Relaxed crystal structures

Cu2HgSnTe3S (Cm), relaxed in r2SCAN+rVV10:
{"group": "Cm", "cell": {"a": 8.547, "b": 8.579, "c": 7.306, "beta": 125.2}, "sites": [["Cu", "4b", 0, 0.2237, 0], ["Hg", "2a", 0.4779, 0, 0.4662], ["Sn", "2a", 0.0054, 0, 0.4664], ["Te", "2a", 0.6053, 0, 0.1852], ["Te", "4b", 0.1349, 0.2475, 0.765], ["S", "2a", 0.1013, 0, 0.203]]}

Hg2CdTe3 (Imm2), relaxed in r2SCAN+rVV10:
{"group": "Imm2", "cell": {"a": 4.615, "b": 13.834, "c": 6.52}, "sites": [["Cd", "2a", 0, 0, 0], ["Hg", "4d", 0, 0.3331, 0.0009], ["Te", "2b", 0, 0.5, 0.2519], ["Te", "4d", 0, 0.1663, 0.2506]]}
